Relaxed structures: Pnma SnS(100) on P6222 CrSi2(10-10)

5 cells of SnS(100) on 3 of CrSi2(10-10), with [001] along [1-210]; the film is strained by −1.5% and −4.5% in the plane and +2.3% along its normal. The learned potential PET-MAD placed the film on the substrate, for up to three pairs of terminations. DFT then relaxed up to 6 Å on each side of the interface, with the rest of the substrate held and the rest of the film rigid, and the same atoms of each slab alone.

The interface (54 Cr, 40 S, 108 Si and 40 Sn atoms), relaxed in r2SCAN+rVV10:
242
Lattice="4.3608 0 0 0 18.9303 0 0 0 57.6" pbc="T T F"
Cr 1.11 0.028 6.733
Cr 1.11 6.338 6.733
Cr 1.11 12.648 6.733
Si 2.146 2.088 7.141
Si 2.146 8.398 7.141
Si 2.146 14.708 7.141
Si 0.892 4.188 7.639
Si 0.892 10.498 7.639
Si 0.892 16.808 7.639
Si 3.314 0.008 7.679
Si 3.314 6.318 7.679
Si 3.314 12.628 7.679
Cr 4.338 2.137 8.495
Cr 4.338 8.447 8.495
Cr 4.338 14.758 8.495
Si 1.125 6.266 9.038
Si 1.125 12.576 9.038
Si 1.125 18.887 9.038
Si 3.241 4.228 9.113
Si 3.241 10.538 9.113
Si 3.241 16.848 9.113
Si 2.171 2.101 9.653
Si 2.171 8.411 9.653
Si 2.171 14.722 9.653
Cr 3.277 -0.002 10.368
Cr 1.088 4.21 10.387
Cr 3.277 6.309 10.368
Cr 1.088 10.52 10.387
Cr 3.277 12.619 10.368
Cr 1.088 16.83 10.387
Si 4.356 2.105 10.963
Si 4.356 8.415 10.963
Si 4.356 14.725 10.963
Si 1.084 0.006 11.587
Si 3.279 4.206 11.609
Si 1.084 6.316 11.587
Si 3.279 10.516 11.609
Si 1.084 12.626 11.587
Si 3.279 16.826 11.609
Cr 2.18 2.103 12.237
Cr 2.18 8.414 12.237
Cr 2.18 14.724 12.237
Si 3.274 0 12.865
Si 1.087 4.207 12.865
Si 3.274 6.31 12.865
Si 1.087 10.517 12.865
Si 3.274 12.62 12.865
Si 1.087 16.827 12.865
Si 0 2.103 13.492
Si 0 8.414 13.492
Si 0 14.724 13.492
Cr 1.09 0 14.125
Cr 3.271 4.207 14.125
Cr 1.09 6.31 14.125
Cr 3.271 10.517 14.125
Cr 1.09 12.62 14.125
Cr 3.271 16.827 14.125
Si 2.18 2.103 14.759
Si 2.18 8.414 14.759
Si 2.18 14.724 14.759
Si 3.267 0 15.386
Si 1.093 4.207 15.386
Si 3.267 6.31 15.386
Si 1.093 10.517 15.386
Si 3.267 12.62 15.386
Si 1.093 16.827 15.386
Cr 0 2.103 16.014
Cr 0 8.414 16.014
Cr 0 14.724 16.014
Si 1.093 0 16.641
Si 3.267 4.207 16.641
Si 1.093 6.31 16.641
Si 3.267 10.517 16.641
Si 1.093 12.62 16.641
Si 3.267 16.827 16.641
Si 2.18 2.103 17.269
Si 2.18 8.414 17.269
Si 2.18 14.724 17.269
Cr 3.271 0 17.902
Cr 1.09 4.207 17.902
Cr 3.271 6.31 17.902
Cr 1.09 10.517 17.902
Cr 3.271 12.62 17.902
Cr 1.09 16.827 17.902
Si 0 2.103 18.535
Si 0 8.414 18.535
Si 0 14.724 18.535
Si 1.087 0 19.163
Si 3.274 4.207 19.163
Si 1.087 6.31 19.163
Si 3.274 10.517 19.163
Si 1.087 12.62 19.163
Si 3.274 16.827 19.163
Cr 2.18 2.103 19.79
Cr 2.18 8.414 19.79
Cr 2.18 14.724 19.79
Si 3.274 0 20.418
Si 1.087 4.207 20.418
Si 3.274 6.31 20.418
Si 1.087 10.517 20.418
Si 3.274 12.62 20.418
Si 1.087 16.827 20.418
Si 0 2.103 21.045
Si 0 8.414 21.045
Si 0 14.724 21.045
Cr 1.09 0 21.679
Cr 3.271 4.207 21.679
Cr 1.09 6.31 21.679
Cr 3.271 10.517 21.679
Cr 1.09 12.62 21.679
Cr 3.271 16.827 21.679
Si 2.18 2.103 22.312
Si 2.18 8.414 22.312
Si 2.18 14.724 22.312
Si 3.267 0 22.939
Si 1.093 4.207 22.939
Si 3.267 6.31 22.939
Si 1.093 10.517 22.939
Si 3.267 12.62 22.939
Si 1.093 16.827 22.939
Cr 0 2.108 23.553
Cr 4.359 8.416 23.564
Cr 0.003 14.729 23.568
Si 1.093 -0.001 24.199
Si 3.267 4.208 24.188
Si 1.092 6.314 24.195
Si 3.264 10.507 24.199
Si 1.098 12.62 24.198
Si 3.268 16.823 24.2
Si 2.179 2.104 24.817
Si 2.171 8.409 24.84
Si 2.184 14.723 24.841
Cr 1.086 4.22 25.447
Cr 3.271 6.306 25.446
Cr 3.282 12.614 25.438
Cr 3.268 18.917 25.434
Cr 1.08 10.51 25.457
Cr 1.095 16.83 25.471
Si 0.001 2.111 26.057
Si 4.349 8.406 26.114
Si 0.009 14.719 26.088
Si 1.052 0.005 26.713
Si 3.27 4.2 26.713
Si 1.058 6.292 26.712
Si 3.247 10.494 26.736
Si 1.091 12.599 26.704
Si 3.279 16.818 26.749
Cr 2.173 2.095 27.244
Cr 2.127 8.371 27.323
Cr 2.165 14.696 27.334
Si 3.233 6.251 28.03
Si 3.321 12.593 27.965
Si 3.226 18.894 28.012
Si 1.095 4.175 28.089
Si 1.067 10.532 28.132
Si 1.127 16.863 28.13
Si 4.292 2.067 28.472
Si 4.22 8.475 28.61
Si 4.314 14.798 28.569
Cr 3.239 4.139 29.141
Cr 3.201 10.55 29.143
Cr 3.248 16.855 29.191
Sn 1.92 1.982 30.325
Sn 1.912 12.898 30.394
Sn 1.783 5.462 30.872
S 3.954 15.103 30.863
Sn 1.783 9.476 31.004
Sn 1.402 16.958 30.999
S 3.921 18.605 31.034
S 0.184 7.474 31.065
S 4.285 11.204 31.226
S 4.341 3.791 31.262
S 1.994 1.802 33.414
S 2.188 5.625 33.408
S 1.988 13.084 33.352
S 2.174 9.294 33.503
S 1.875 16.848 33.546
Sn 3.637 18.803 33.694
Sn 4.034 7.421 33.829
Sn 3.624 14.954 33.828
Sn 3.774 3.574 33.856
Sn 3.782 11.315 33.852
Sn 0.527 1.771 36.504
Sn 0.527 5.557 36.504
Sn 0.527 9.343 36.504
Sn 0.527 13.129 36.504
Sn 0.527 16.915 36.504
S 2.298 3.658 36.87
S 2.298 7.444 36.87
S 2.298 11.23 36.87
S 2.298 15.016 36.87
S 2.298 18.802 36.87
S 0.117 1.76 39.118
S 0.117 5.546 39.118
S 0.117 9.333 39.118
S 0.117 13.119 39.118
S 0.117 16.905 39.118
Sn 2.71 3.658 39.486
Sn 2.71 7.444 39.486
Sn 2.71 11.23 39.486
Sn 2.71 15.017 39.486
Sn 2.71 18.803 39.486
Sn 1.71 1.776 42.212
Sn 1.71 5.562 42.212
Sn 1.71 9.349 42.212
Sn 1.71 13.135 42.212
Sn 1.71 16.921 42.212
S 4.303 3.676 42.581
S 4.303 7.462 42.581
S 4.303 11.248 42.581
S 4.303 15.034 42.581
S 4.303 18.82 42.581
S 2.12 1.778 44.825
S 2.12 5.564 44.825
S 2.12 9.35 44.825
S 2.12 13.136 44.825
S 2.12 16.922 44.825
Sn 3.889 3.663 45.193
Sn 3.889 7.449 45.193
Sn 3.889 11.235 45.193
Sn 3.889 15.021 45.193
Sn 3.889 18.807 45.193
Sn 0.422 1.775 47.957
Sn 0.422 5.561 47.957
Sn 0.422 9.347 47.957
Sn 0.422 13.133 47.957
Sn 0.422 16.919 47.957
S 2.201 3.669 48.332
S 2.201 7.455 48.332
S 2.201 11.241 48.332
S 2.201 15.027 48.332
S 2.201 18.813 48.332
S 0.005 1.779 50.525
S 0.005 5.565 50.525
S 0.005 9.351 50.525
S 0.005 13.137 50.525
S 0.005 16.923 50.525
Sn 2.581 3.671 50.92
Sn 2.581 7.457 50.92
Sn 2.581 11.243 50.92
Sn 2.581 15.029 50.92
Sn 2.581 18.815 50.92

The strained slab of Pnma SnS(100) alone (40 S and 40 Sn atoms), relaxed in r2SCAN+rVV10:
80
Lattice="4.3608 0 0 0 18.9303 0 0 0 33.6" pbc="T T F"
Sn 1.704 1.802 6.733
Sn 1.704 5.587 6.734
Sn 1.704 9.373 6.734
Sn 1.704 13.16 6.735
Sn 1.704 16.946 6.734
S 4.293 3.694 7.143
S 4.293 7.481 7.144
S 4.293 11.266 7.144
S 4.293 15.053 7.144
S 4.293 18.84 7.143
S 2.1 1.802 9.311
S 2.1 5.589 9.312
S 2.1 9.375 9.312
S 2.1 13.161 9.312
S 2.1 16.947 9.312
Sn 3.871 3.696 9.716
Sn 3.87 7.482 9.717
Sn 3.871 11.269 9.717
Sn 3.871 15.054 9.717
Sn 3.871 18.84 9.717
Sn 0.436 1.807 12.456
Sn 0.436 5.593 12.456
Sn 0.436 9.379 12.456
Sn 0.436 13.165 12.456
Sn 0.436 16.951 12.456
S 2.207 3.694 12.823
S 2.207 7.48 12.823
S 2.207 11.266 12.823
S 2.207 15.052 12.823
S 2.207 18.838 12.823
S 0.026 1.796 15.071
S 0.026 5.582 15.071
S 0.026 9.368 15.071
S 0.026 13.154 15.071
S 0.026 16.941 15.071
Sn 2.619 3.694 15.439
Sn 2.619 7.48 15.439
Sn 2.619 11.266 15.439
Sn 2.619 15.052 15.439
Sn 2.619 18.838 15.439
Sn 1.619 1.812 18.165
Sn 1.619 5.598 18.165
Sn 1.619 9.384 18.165
Sn 1.619 13.17 18.165
Sn 1.619 16.956 18.165
S 4.212 3.711 18.534
S 4.212 7.497 18.534
S 4.212 11.284 18.534
S 4.212 15.07 18.534
S 4.212 18.856 18.534
S 2.029 1.813 20.778
S 2.029 5.599 20.778
S 2.029 9.386 20.778
S 2.029 13.172 20.778
S 2.029 16.958 20.778
Sn 3.798 3.699 21.146
Sn 3.798 7.485 21.146
Sn 3.798 11.271 21.146
Sn 3.798 15.057 21.146
Sn 3.798 18.843 21.146
Sn 0.331 1.811 23.91
Sn 0.331 5.597 23.91
Sn 0.331 9.383 23.91
Sn 0.331 13.169 23.91
Sn 0.331 16.955 23.91
S 2.11 3.704 24.284
S 2.11 7.491 24.284
S 2.11 11.277 24.284
S 2.11 15.063 24.284
S 2.11 18.849 24.284
S 4.274 1.815 26.477
S 4.274 5.601 26.477
S 4.274 9.387 26.477
S 4.274 13.173 26.477
S 4.274 16.959 26.477
Sn 2.49 3.707 26.872
Sn 2.49 7.493 26.872
Sn 2.49 11.279 26.872
Sn 2.49 15.065 26.872
Sn 2.49 18.851 26.872
